Relaxed structures from a DFT study of these cases:
- MoO2Cl2 adsorbed on a full inhibitor layer of acetylacetone (enol) (bound by Hacac → C5H7O2* + ½ H2; 2.7 per nm²) on bare Cu(111)
- the reaction MoO2Cl2 → MoO2Cl* + Cl* at a full inhibitor layer of acetylacetone (enol) (bound by Hacac → C5H7O2* + ½ H2; 2.7 per nm²) on bare Cu(111)
- the reaction [C5H7O2]* + MoO2Cl2 → Cl* + [C5H7O2]MoO2Cl* at a full inhibitor layer of acetylacetone (enol) (bound by Hacac → C5H7O2* + ½ H2; 2.7 per nm²) on bare Cu(111)
- MoO2Cl2 adsorbed on a full inhibitor layer of acetylacetone (enol) (bound by Hacac → C5H7O2* + ½ H2; 2.7 per nm²), less one molecule per cell, on bare Cu(111)
- the reaction MoO2Cl2 → MoO2Cl* + Cl* at a full inhibitor layer of acetylacetone (enol) (bound by Hacac → C5H7O2* + ½ H2; 2.7 per nm²), less one molecule per cell, on bare Cu(111)

They can include metastable forms and reference structures, such as a clean host or a free molecule. Learned potentials proposed many of the starting structures, and made any amorphous part.

A slab (C20Cl2Cu108H28MoO10), relaxed in r2SCAN+rVV10 with the first 54 atoms held:
169
Lattice="13.0813 0 0 -6.5407 11.3288 0 0 0 27.5" pbc="T T F"
Cu 2.907 0 6
Cu 7.267 0 6
Cu 11.628 0 6
Cu 0.727 1.259 6
Cu 5.087 1.259 6
Cu 9.448 1.259 6
Cu -1.454 2.518 6
Cu 2.907 2.518 6
Cu 7.267 2.518 6
Cu 0.727 3.776 6
Cu 5.087 3.776 6
Cu 9.448 3.776 6
Cu -1.454 5.035 6
Cu 2.907 5.035 6
Cu 7.267 5.035 6
Cu -3.634 6.294 6
Cu 0.727 6.294 6
Cu 5.087 6.294 6
Cu -1.454 7.553 6
Cu 2.907 7.553 6
Cu 7.267 7.553 6
Cu -3.634 8.811 6
Cu 0.727 8.811 6
Cu 5.087 8.811 6
Cu -5.814 10.07 6
Cu -1.453 10.07 6
Cu 2.907 10.07 6
Cu 1.454 0 8.055
Cu 5.814 0 8.055
Cu 10.174 0 8.055
Cu -0.727 1.259 8.055
Cu 3.634 1.259 8.055
Cu 7.994 1.259 8.055
Cu 1.454 2.518 8.055
Cu 5.814 2.518 8.055
Cu 10.174 2.518 8.055
Cu -0.727 3.776 8.055
Cu 3.634 3.776 8.055
Cu 7.994 3.776 8.055
Cu -2.907 5.035 8.055
Cu 1.454 5.035 8.055
Cu 5.814 5.035 8.055
Cu -0.727 6.294 8.055
Cu 3.634 6.294 8.055
Cu 7.994 6.294 8.055
Cu -2.907 7.553 8.055
Cu 1.454 7.553 8.055
Cu 5.814 7.553 8.055
Cu -5.087 8.811 8.055
Cu -0.727 8.811 8.055
Cu 3.634 8.811 8.055
Cu -2.907 10.07 8.055
Cu 1.454 10.07 8.055
Cu 5.814 10.07 8.055
Cu 4.354 0.001 10.135
Cu 2.177 1.235 10.097
Cu 10.902 1.241 10.101
Cu 6.518 1.255 10.093
Cu -0.013 2.502 10.081
Cu 4.387 2.509 10.138
Cu 8.697 2.504 10.076
Cu 2.157 3.76 10.079
Cu 6.532 3.767 10.128
Cu 10.887 3.759 10.123
Cu -0.009 5.022 10.127
Cu 4.358 5.004 10.086
Cu 8.712 5.021 10.107
Cu -2.186 6.276 10.084
Cu 2.16 6.295 10.119
Cu 6.536 6.281 10.101
Cu 0.004 7.53 10.14
Cu 8.708 7.532 10.095
Cu 4.34 7.555 10.094
Cu -2.179 8.794 10.076
Cu 2.163 8.8 10.107
Cu 6.536 8.82 10.107
Cu 0.001 10.044 10.074
Cu -4.381 10.071 10.108
Cu 4.349 10.063 10.139
Cu 2.171 11.294 10.083
Cu 6.524 11.305 10.143
Cu 0.755 1.246 12.084
Cu 9.41 1.216 12.064
Cu 7.236 2.437 12.132
Cu 2.917 2.515 12.073
Cu 11.573 2.494 12.132
Cu 9.458 3.72 12.109
Cu 0.76 3.755 12.132
Cu -1.46 4.991 12.122
Cu 2.898 5.006 12.081
Cu 7.227 5.08 12.143
Cu 5.056 6.278 12.064
Cu 9.414 6.315 12.128
Cu 7.279 7.526 12.118
Cu -1.456 7.565 12.118
Cu -3.608 8.801 12.052
Cu 5.049 8.767 12.123
Cu -1.442 10.03 12.116
Cu 0.701 11.307 12.076
Cu 11.607 0.001 12.19
Cu 5.066 3.783 12.222
Cu 0.714 6.265 12.209
Cu 2.901 7.497 12.158
Cu 0.701 8.818 12.185
Cu -5.787 10.059 12.21
Cu 2.878 10.07 12.16
Cu -3.601 11.317 12.187
Cu 5.051 1.266 12.274
O -0.022 2.452 13.645
O 8.055 3.801 13.61
O -2.301 6.139 13.679
O 6.386 8.776 13.702
O -4.781 10.812 13.979
O 11.373 0.142 14.148
Cl 2.478 8.756 14.082
O 5.297 4.29 14.16
O 0.494 6.028 14.175
Mo 6.342 0.058 14.377
O 5.076 1.263 14.378
H 9.664 2.137 14.815
C 0.24 2.272 14.908
C 8.088 3.517 14.884
H 2.325 2.542 14.96
C -2.346 6.281 14.969
C 6.512 8.679 14.983
H 1.422 4.038 15.054
H 8.617 6.016 15.058
H 10.184 3.775 15.183
H 6.024 6.637 15.206
Cl -1.081 9.405 15.163
C -4.841 10.473 15.201
O 7.703 0.497 15.297
C 11.62 0.477 15.335
C 5.67 3.983 15.322
H -3.9 7.665 15.267
C 1.436 3.007 15.408
C 9.403 3.035 15.385
C 0.115 6.203 15.358
H 4.656 7.721 15.373
C -3.685 6.621 15.527
C 5.712 7.598 15.632
H 3.295 0.497 15.653
C -0.496 1.441 15.73
C 6.987 3.634 15.707
C 7.374 9.482 15.714
C -1.234 6.224 15.788
H 2.154 6.215 16.006
H 3.776 4.591 16.1
H 4.307 10.032 16.231
C -3.931 11.162 16.175
H 9.776 0.081 16.294
H 9.387 2.791 16.446
C 4.622 3.978 16.403
C 1.171 6.461 16.402
C 4.283 11.109 16.401
H 4.272 2.949 16.531
H 1.533 2.973 16.493
H -3.73 6.517 16.611
H 1.161 7.528 16.645
H 7.134 3.37 16.746
H 5.835 7.575 16.714
H -3.358 10.425 16.741
H -0.27 1.487 16.788
H -1.403 6.375 16.846
H 7.421 9.308 16.782
H 2.01 0.402 16.89
H 0.973 5.906 17.32
H 11.172 0.012 17.407
H 5.019 4.319 17.36

A slab (C20Cl2Cu108H28MoO10), relaxed in r2SCAN+rVV10 with the first 54 atoms held:
169
Lattice="13.0813 0 0 -6.5407 11.3288 0 0 0 27.5" pbc="T T F"
Cu 2.907 0 6
Cu 7.267 0 6
Cu 11.628 0 6
Cu 0.727 1.259 6
Cu 5.087 1.259 6
Cu 9.448 1.259 6
Cu -1.454 2.518 6
Cu 2.907 2.518 6
Cu 7.267 2.518 6
Cu 0.727 3.776 6
Cu 5.087 3.776 6
Cu 9.448 3.776 6
Cu -1.454 5.035 6
Cu 2.907 5.035 6
Cu 7.267 5.035 6
Cu -3.634 6.294 6
Cu 0.727 6.294 6
Cu 5.087 6.294 6
Cu -1.454 7.553 6
Cu 2.907 7.553 6
Cu 7.267 7.553 6
Cu -3.634 8.811 6
Cu 0.727 8.811 6
Cu 5.087 8.811 6
Cu -5.814 10.07 6
Cu -1.453 10.07 6
Cu 2.907 10.07 6
Cu 1.454 0 8.055
Cu 5.814 0 8.055
Cu 10.174 0 8.055
Cu -0.727 1.259 8.055
Cu 3.634 1.259 8.055
Cu 7.994 1.259 8.055
Cu 1.454 2.518 8.055
Cu 5.814 2.518 8.055
Cu 10.174 2.518 8.055
Cu -0.727 3.776 8.055
Cu 3.634 3.776 8.055
Cu 7.994 3.776 8.055
Cu -2.907 5.035 8.055
Cu 1.454 5.035 8.055
Cu 5.814 5.035 8.055
Cu -0.727 6.294 8.055
Cu 3.634 6.294 8.055
Cu 7.994 6.294 8.055
Cu -2.907 7.553 8.055
Cu 1.454 7.553 8.055
Cu 5.814 7.553 8.055
Cu -5.087 8.811 8.055
Cu -0.727 8.811 8.055
Cu 3.634 8.811 8.055
Cu -2.907 10.07 8.055
Cu 1.454 10.07 8.055
Cu 5.814 10.07 8.055
Cu 2.178 1.229 10.108
Cu 6.537 1.242 10.078
Cu 10.893 1.248 10.1
Cu -0.002 2.513 10.097
Cu 4.364 2.505 10.105
Cu 8.725 2.522 10.115
Cu 2.159 3.781 10.142
Cu 6.507 3.774 10.089
Cu 10.879 3.759 10.131
Cu -0.015 5.017 10.122
Cu 4.333 5.015 10.11
Cu 8.725 5.005 10.113
Cu -2.187 6.289 10.097
Cu 2.187 6.268 10.123
Cu 6.547 6.308 10.092
Cu 0.001 7.537 10.084
Cu 4.341 7.543 10.077
Cu 8.713 7.539 10.125
Cu -2.204 8.798 10.094
Cu 2.165 8.786 10.104
Cu 6.546 8.804 10.093
Cu -4.36 10.068 10.116
Cu -0.003 10.054 10.078
Cu 4.366 10.078 10.093
Cu -2.187 11.314 10.118
Cu 2.174 11.326 10.095
Cu 6.53 11.313 10.121
Cu 0.77 1.235 12.106
Cu 9.396 1.215 12.129
Cu 5.107 1.257 12.131
Cu 2.899 2.478 12.08
Cu 7.228 2.542 12.065
Cu 11.595 2.522 12.088
Cu -1.446 5.022 12.124
Cu 7.222 5.037 12.085
Cu 0.705 6.278 12.1
Cu 5.096 6.315 12.064
Cu 9.406 6.298 12.123
Cu -1.471 7.512 12.097
Cu 2.929 7.571 12.149
Cu -3.606 8.805 12.141
Cu 0.77 8.816 12.128
Cu 5.048 8.8 12.091
Cu -1.445 10.047 12.081
Cu 2.898 10.057 12.116
Cu 7.23 10.087 12.127
Cu 0.739 11.316 12.106
Cu 2.94 0.007 12.217
Cu 0.707 3.744 12.199
Cu 5.099 3.766 12.179
Cu 2.906 5.03 12.227
Cu 7.212 7.505 12.194
Cu 5.032 11.261 12.172
Cu 9.39 3.741 12.258
O 12.075 1.27 13.65
O 7.954 8.848 13.595
O -2.946 5.256 13.745
O 2.243 6.46 13.812
O 3.969 4.216 13.881
O 9.149 2.617 14.041
Cl -0.657 8.554 13.987
O 0.26 3.772 14.139
O -3.219 10.947 14.211
Cl 6.148 0.623 14.327
H 1.259 1.423 14.611
H 5.705 8.092 14.812
C 11.791 1.355 14.917
H -3.464 7.504 14.926
C 7.611 9.047 14.889
H 3.762 11.172 14.925
H 6.28 3.95 14.999
C 4.319 4.73 15.003
C 9.729 5.379 14.974
C 2.752 6.679 14.975
H 2.398 8.77 15.005
C 8.965 3.011 15.233
H 2.792 1.944 15.309
C -0.289 3.622 15.261
H 7.022 7.028 15.263
C -4.073 11.134 15.292
C 1.976 1.224 15.416
C 6.631 8.043 15.401
H 5.37 10.64 15.401
C 11.187 0.127 15.508
C 3.715 5.86 15.568
C -3.156 6.712 15.613
C -5.012 10.068 15.647
C -1.02 2.479 15.673
C 5.453 4.063 15.708
C 9.161 4.336 15.684
C 2.302 7.917 15.686
H 8.513 1.007 15.85
H -0.146 5.687 15.755
H -2.095 6.89 15.805
H 1.239 7.844 15.929
Mo -2.038 11.039 15.884
H 5.149 3.058 16.021
C 8.49 2.015 16.252
C -0.071 4.723 16.262
H 1.484 1.391 16.373
H 7.461 2.244 16.543
H 4.087 6.172 16.535
H 6.396 8.198 16.455
H 10.924 0.244 16.558
H 5.79 4.622 16.58
H -3.696 6.81 16.553
H 2.871 8.098 16.596
H -1.348 2.463 16.705
H 8.893 4.537 16.714
H 0.95 4.644 16.65
O -1.803 9.555 16.678
H -5.414 10.138 16.652
O 4.57 1.037 16.964
H -0.77 4.675 17.096
H 9.099 2.077 17.157

A slab (C15Cl2Cu108H21MoO8), relaxed in r2SCAN+rVV10 with the first 54 atoms held:
155
Lattice="13.0813 0 0 -6.5407 11.3288 0 0 0 25" pbc="T T F"
Cu 2.907 0 6
Cu 7.267 0 6
Cu 11.628 0 6
Cu 0.727 1.259 6
Cu 5.087 1.259 6
Cu 9.448 1.259 6
Cu -1.454 2.518 6
Cu 2.907 2.518 6
Cu 7.267 2.518 6
Cu 0.727 3.776 6
Cu 5.087 3.776 6
Cu 9.448 3.776 6
Cu -1.454 5.035 6
Cu 2.907 5.035 6
Cu 7.267 5.035 6
Cu -3.634 6.294 6
Cu 0.727 6.294 6
Cu 5.087 6.294 6
Cu -1.454 7.553 6
Cu 2.907 7.553 6
Cu 7.267 7.553 6
Cu -3.634 8.811 6
Cu 0.727 8.811 6
Cu 5.087 8.811 6
Cu -5.814 10.07 6
Cu -1.453 10.07 6
Cu 2.907 10.07 6
Cu 1.454 0 8.056
Cu 5.814 0 8.056
Cu 10.174 0 8.056
Cu -0.727 1.259 8.056
Cu 3.634 1.259 8.056
Cu 7.994 1.259 8.056
Cu 1.454 2.518 8.056
Cu 5.814 2.518 8.056
Cu 10.174 2.518 8.056
Cu -0.727 3.776 8.056
Cu 3.634 3.776 8.056
Cu 7.994 3.776 8.056
Cu -2.907 5.035 8.056
Cu 1.454 5.035 8.056
Cu 5.814 5.035 8.056
Cu -0.727 6.294 8.056
Cu 3.634 6.294 8.056
Cu 7.994 6.294 8.056
Cu -2.907 7.553 8.056
Cu 1.454 7.553 8.056
Cu 5.814 7.553 8.056
Cu -5.087 8.811 8.056
Cu -0.727 8.811 8.056
Cu 3.634 8.811 8.056
Cu -2.907 10.07 8.056
Cu 1.454 10.07 8.056
Cu 5.814 10.07 8.056
Cu 6.542 1.237 10.127
Cu 2.176 1.256 10.066
Cu 10.894 1.259 10.121
Cu -0.022 2.513 10.113
Cu 4.355 2.503 10.069
Cu 8.718 2.499 10.142
Cu 2.155 3.766 10.104
Cu 6.535 3.753 10.088
Cu 10.893 3.755 10.137
Cu 0 5.033 10.146
Cu 4.356 5.023 10.07
Cu 8.709 5.011 10.095
Cu -2.186 6.272 10.08
Cu 2.174 6.295 10.138
Cu 6.549 6.288 10.116
Cu 0.004 7.528 10.069
Cu 4.336 7.54 10.106
Cu 8.719 7.547 10.137
Cu -2.2 8.809 10.118
Cu 2.173 8.794 10.088
Cu 6.541 8.782 10.091
Cu -4.362 10.041 10.104
Cu -0.025 10.051 10.122
Cu 4.348 10.054 10.071
Cu -2.184 11.303 10.097
Cu 2.164 11.323 10.128
Cu 6.531 11.318 10.06
Cu -1.43 7.552 12.045
Cu 2.87 0.022 12.087
Cu 0.745 1.199 12.076
Cu 5.033 1.251 12.108
Cu 2.908 2.488 12.12
Cu 9.44 3.742 12.138
Cu 5.032 3.752 12.099
Cu 2.935 5.004 12.112
Cu 7.197 5.035 12.112
Cu -1.429 5.066 12.138
Cu 5.064 6.26 12.109
Cu 9.439 6.294 12.087
Cu 0.721 8.778 12.086
Cu 5.096 8.798 12.104
Cu 2.936 10.032 12.086
Cu 7.244 10.077 12.086
Cu 5.113 11.253 12.083
Cu 9.451 1.178 12.2
Cu 7.179 2.433 12.153
Cu 11.641 2.445 12.19
Cu 0.799 3.755 12.169
Cu 0.746 6.284 12.229
Cu 7.206 7.527 12.2
Cu 2.961 7.55 12.237
Cu -3.66 8.803 12.214
Cu -1.493 10.086 12.203
Cu 0.704 11.295 12.19
O 7.869 3.63 13.642
O -2.942 5.117 13.688
O -0.37 3.35 13.776
O 10.41 1.802 13.94
O 8.249 7.872 13.917
O -2.57 9.472 13.941
O 0.577 6.315 14.247
O 2.952 7.834 14.41
Cl 0.807 10.474 14.39
Mo 1.234 7.925 14.475
H 5.809 8.603 14.843
H 4.371 0.543 14.883
H 1.997 2.84 14.941
C -0.113 2.85 14.934
C 7.919 3.717 14.929
C 10.947 1.393 15.028
C 9.903 5.206 14.954
C 7.923 8.545 14.961
C -3.117 9.979 14.986
H 3.756 10.709 15.079
H 5.899 3.228 15.331
H -2.316 7.095 15.312
H 7.006 1.87 15.41
H 1.284 4.341 15.508
C 6.578 8.258 15.548
C -4.337 9.533 15.515
C -0.953 1.933 15.564
C 1.184 3.254 15.553
C 8.857 4.515 15.579
H -1.236 5.753 15.606
H 6.441 7.179 15.644
C -2.398 11.114 15.642
C 10.286 0.257 15.737
C 6.896 2.928 15.672
C -2.269 6.085 15.735
H 9.234 0.483 15.918
H -1.44 10.757 16.028
H 3.563 0.232 16.448
H -4.701 10.036 16.401
H -0.627 1.545 16.518
H 6.422 8.746 16.509
H 1.288 2.901 16.578
Cl 0.44 8.296 16.64
H 10.779 0.008 16.675
H 8.788 4.592 16.655
H 6.972 3.049 16.751
H -2.524 6.125 16.791

A slab (C15Cl2Cu108H21MoO8), relaxed in r2SCAN+rVV10 with the first 54 atoms held:
155
Lattice="13.0813 0 0 -6.5407 11.3288 0 0 0 25" pbc="T T F"
Cu 2.907 0 6
Cu 7.267 0 6
Cu 11.628 0 6
Cu 0.727 1.259 6
Cu 5.087 1.259 6
Cu 9.448 1.259 6
Cu -1.454 2.518 6
Cu 2.907 2.518 6
Cu 7.267 2.518 6
Cu 0.727 3.776 6
Cu 5.087 3.776 6
Cu 9.448 3.776 6
Cu -1.454 5.035 6
Cu 2.907 5.035 6
Cu 7.267 5.035 6
Cu -3.634 6.294 6
Cu 0.727 6.294 6
Cu 5.087 6.294 6
Cu -1.454 7.553 6
Cu 2.907 7.553 6
Cu 7.267 7.553 6
Cu -3.634 8.811 6
Cu 0.727 8.811 6
Cu 5.087 8.811 6
Cu -5.814 10.07 6
Cu -1.453 10.07 6
Cu 2.907 10.07 6
Cu 1.454 0 8.056
Cu 5.814 0 8.056
Cu 10.174 0 8.056
Cu -0.727 1.259 8.056
Cu 3.634 1.259 8.056
Cu 7.994 1.259 8.056
Cu 1.454 2.518 8.056
Cu 5.814 2.518 8.056
Cu 10.174 2.518 8.056
Cu -0.727 3.776 8.056
Cu 3.634 3.776 8.056
Cu 7.994 3.776 8.056
Cu -2.907 5.035 8.056
Cu 1.454 5.035 8.056
Cu 5.814 5.035 8.056
Cu -0.727 6.294 8.056
Cu 3.634 6.294 8.056
Cu 7.994 6.294 8.056
Cu -2.907 7.553 8.056
Cu 1.454 7.553 8.056
Cu 5.814 7.553 8.056
Cu -5.087 8.811 8.056
Cu -0.727 8.811 8.056
Cu 3.634 8.811 8.056
Cu -2.907 10.07 8.056
Cu 1.454 10.07 8.056
Cu 5.814 10.07 8.056
Cu 6.542 1.237 10.127
Cu 2.176 1.256 10.066
Cu 10.894 1.259 10.121
Cu -0.022 2.513 10.114
Cu 4.355 2.503 10.069
Cu 8.718 2.499 10.142
Cu 2.155 3.766 10.104
Cu 6.535 3.753 10.088
Cu 10.893 3.755 10.137
Cu 0 5.033 10.146
Cu 4.356 5.023 10.07
Cu 8.709 5.011 10.096
Cu -2.186 6.272 10.08
Cu 2.174 6.295 10.138
Cu 6.549 6.287 10.116
Cu 0.004 7.528 10.069
Cu 4.336 7.54 10.106
Cu 8.719 7.547 10.137
Cu -2.2 8.809 10.118
Cu 2.173 8.794 10.088
Cu 6.541 8.782 10.091
Cu -4.362 10.04 10.104
Cu -0.025 10.051 10.122
Cu 4.348 10.054 10.071
Cu -2.184 11.303 10.097
Cu 2.164 11.323 10.128
Cu 6.531 11.318 10.06
Cu -1.43 7.552 12.045
Cu 2.87 0.022 12.087
Cu 0.745 1.199 12.076
Cu 5.033 1.251 12.108
Cu 2.909 2.488 12.12
Cu 9.44 3.742 12.137
Cu 5.032 3.752 12.099
Cu 2.935 5.004 12.112
Cu 7.197 5.036 12.112
Cu -1.429 5.066 12.139
Cu 5.064 6.26 12.109
Cu 9.44 6.294 12.087
Cu 0.721 8.778 12.085
Cu 5.096 8.798 12.104
Cu 2.936 10.032 12.086
Cu 7.244 10.076 12.087
Cu 5.113 11.253 12.084
Cu 9.451 1.178 12.199
Cu 7.179 2.434 12.153
Cu 11.642 2.445 12.19
Cu 0.799 3.756 12.169
Cu 0.747 6.284 12.229
Cu 7.206 7.527 12.199
Cu 2.961 7.551 12.236
Cu -3.66 8.803 12.215
Cu -1.493 10.086 12.203
Cu 0.704 11.295 12.19
O 7.867 3.63 13.642
O -2.941 5.115 13.688
O -0.367 3.351 13.777
O 10.412 1.805 13.937
O 8.251 7.868 13.916
O -2.571 9.472 13.941
O 0.58 6.315 14.247
O 2.952 7.838 14.412
Cl 0.805 10.475 14.39
Mo 1.234 7.926 14.475
H 5.81 8.595 14.847
H 4.359 0.546 14.882
H 1.998 2.836 14.944
C -0.112 2.852 14.935
C 7.918 3.717 14.929
C 10.945 1.398 15.029
C 9.905 5.202 14.954
C 7.925 8.539 14.962
C -3.118 9.978 14.986
H 3.751 10.716 15.087
H 5.896 3.238 15.334
H -2.315 7.09 15.32
H 6.995 1.874 15.406
H 1.289 4.341 15.507
C 6.581 8.248 15.55
C -4.337 9.528 15.516
C -0.955 1.938 15.565
C 1.186 3.254 15.555
C 8.859 4.512 15.579
H -1.231 5.748 15.6
H 6.446 7.168 15.642
C -2.403 11.115 15.642
C 10.279 0.267 15.741
C 6.892 2.931 15.672
C -2.264 6.077 15.736
H 9.227 0.497 15.916
H -1.442 10.762 16.023
H -4.702 10.029 16.402
H 3.558 0.229 16.451
H -0.631 1.551 16.521
H 6.425 8.732 16.512
H 1.288 2.903 16.58
Cl 0.436 8.296 16.639
H 10.768 0.022 16.682
H 8.791 4.588 16.656
H 6.971 3.049 16.751
H -2.513 6.11 16.794

A slab (C15Cu108H21O6), relaxed in r2SCAN+rVV10 with the first 54 atoms held:
150
Lattice="13.0813 0 0 -6.5407 11.3288 0 0 0 25" pbc="T T F"
Cu 2.907 0 6
Cu 7.267 0 6
Cu 11.628 0 6
Cu 0.727 1.259 6
Cu 5.087 1.259 6
Cu 9.448 1.259 6
Cu -1.454 2.518 6
Cu 2.907 2.518 6
Cu 7.267 2.518 6
Cu 0.727 3.776 6
Cu 5.087 3.776 6
Cu 9.448 3.776 6
Cu -1.454 5.035 6
Cu 2.907 5.035 6
Cu 7.267 5.035 6
Cu -3.634 6.294 6
Cu 0.727 6.294 6
Cu 5.087 6.294 6
Cu -1.454 7.553 6
Cu 2.907 7.553 6
Cu 7.267 7.553 6
Cu -3.634 8.811 6
Cu 0.727 8.811 6
Cu 5.087 8.811 6
Cu -5.814 10.07 6
Cu -1.453 10.07 6
Cu 2.907 10.07 6
Cu 1.454 0 8.056
Cu 5.814 0 8.056
Cu 10.174 0 8.056
Cu -0.727 1.259 8.056
Cu 3.634 1.259 8.056
Cu 7.994 1.259 8.056
Cu 1.454 2.518 8.056
Cu 5.814 2.518 8.056
Cu 10.174 2.518 8.056
Cu -0.727 3.776 8.056
Cu 3.634 3.776 8.056
Cu 7.994 3.776 8.056
Cu -2.907 5.035 8.056
Cu 1.454 5.035 8.056
Cu 5.814 5.035 8.056
Cu -0.727 6.294 8.056
Cu 3.634 6.294 8.056
Cu 7.994 6.294 8.056
Cu -2.907 7.553 8.056
Cu 1.454 7.553 8.056
Cu 5.814 7.553 8.056
Cu -5.087 8.811 8.056
Cu -0.727 8.811 8.056
Cu 3.634 8.811 8.056
Cu -2.907 10.07 8.056
Cu 1.454 10.07 8.056
Cu 5.814 10.07 8.056
Cu 8.719 -0.001 10.117
Cu 2.18 1.246 10.078
Cu 6.535 1.246 10.112
Cu 10.89 1.265 10.127
Cu -0.014 2.513 10.127
Cu 4.351 2.494 10.078
Cu 8.713 2.505 10.141
Cu 2.161 3.759 10.117
Cu 6.529 3.75 10.088
Cu 10.9 3.763 10.142
Cu -0.001 5.012 10.13
Cu 4.366 5.036 10.112
Cu 8.715 5.017 10.083
Cu -2.177 6.285 10.079
Cu 2.182 6.277 10.085
Cu 6.533 6.289 10.135
Cu 0.003 7.539 10.079
Cu 4.356 7.527 10.107
Cu 8.701 7.545 10.134
Cu -2.21 8.8 10.114
Cu 2.168 8.794 10.085
Cu 6.536 8.785 10.105
Cu -4.363 10.048 10.107
Cu -0.008 10.048 10.085
Cu 4.34 10.058 10.069
Cu -2.186 11.309 10.086
Cu 6.529 11.321 10.063
Cu 0.759 1.188 12.082
Cu 5.05 1.215 12.14
Cu 2.906 2.475 12.133
Cu 5.018 3.729 12.095
Cu 9.445 3.736 12.125
Cu 2.895 5.02 12.139
Cu 7.226 5.005 12.066
Cu -1.382 5.102 12.14
Cu -3.63 6.305 12.066
Cu 0.761 6.313 12.124
Cu 2.887 7.539 12.132
Cu -1.408 7.587 12.097
Cu 0.729 8.801 12.143
Cu 5.045 8.815 12.091
Cu 2.89 10.017 12.128
Cu -1.45 10.064 12.139
Cu 7.245 10.075 12.093
Cu -3.631 11.315 12.13
Cu 0.698 11.274 12.136
Cu 5.101 11.254 12.085
Cu 9.41 1.158 12.2
Cu 7.178 2.418 12.175
Cu 11.653 2.45 12.187
Cu 0.784 3.767 12.222
Cu 5.025 6.259 12.221
Cu 7.245 7.552 12.202
Cu -3.606 8.833 12.223
O -2.848 5.073 13.633
O 7.847 3.767 13.656
O 10.336 1.9 13.886
O -0.328 3.221 13.878
O 6.146 6.704 13.927
O -4.529 8.068 13.936
C 7.839 4.058 14.911
C 10.026 5.228 14.895
H 3.829 7.7 14.902
H -4.226 10.571 14.943
C 10.766 1.399 14.982
H 1.952 2.288 14.992
C -0.136 2.601 14.984
C 5.916 7.382 14.99
C 8.084 8.607 14.999
H 3.446 10.767 15.001
H 5.749 4.052 15.195
H -1.873 6.953 15.169
C 8.876 4.756 15.533
H -1.042 5.449 15.508
C 9.912 0.346 15.615
H 8.865 0.652 15.586
C 11.995 1.751 15.56
H 6.525 2.527 15.57
C 1.204 2.788 15.622
H 1.465 3.849 15.623
C -1.995 5.969 15.635
H 4.282 6.181 15.649
C 4.551 7.237 15.589
C 6.842 8.267 15.555
C -4.177 9.7 15.611
C 6.634 3.611 15.669
H -3.128 9.402 15.651
H 12.257 1.276 16.496
H 6.544 8.789 16.454
H 10.215 0.114 16.635
H 1.255 2.383 16.631
H 8.778 4.952 16.592
H 4.466 7.705 16.569
H -4.53 9.991 16.6
H 6.669 3.887 16.721
H -2.22 6.086 16.694
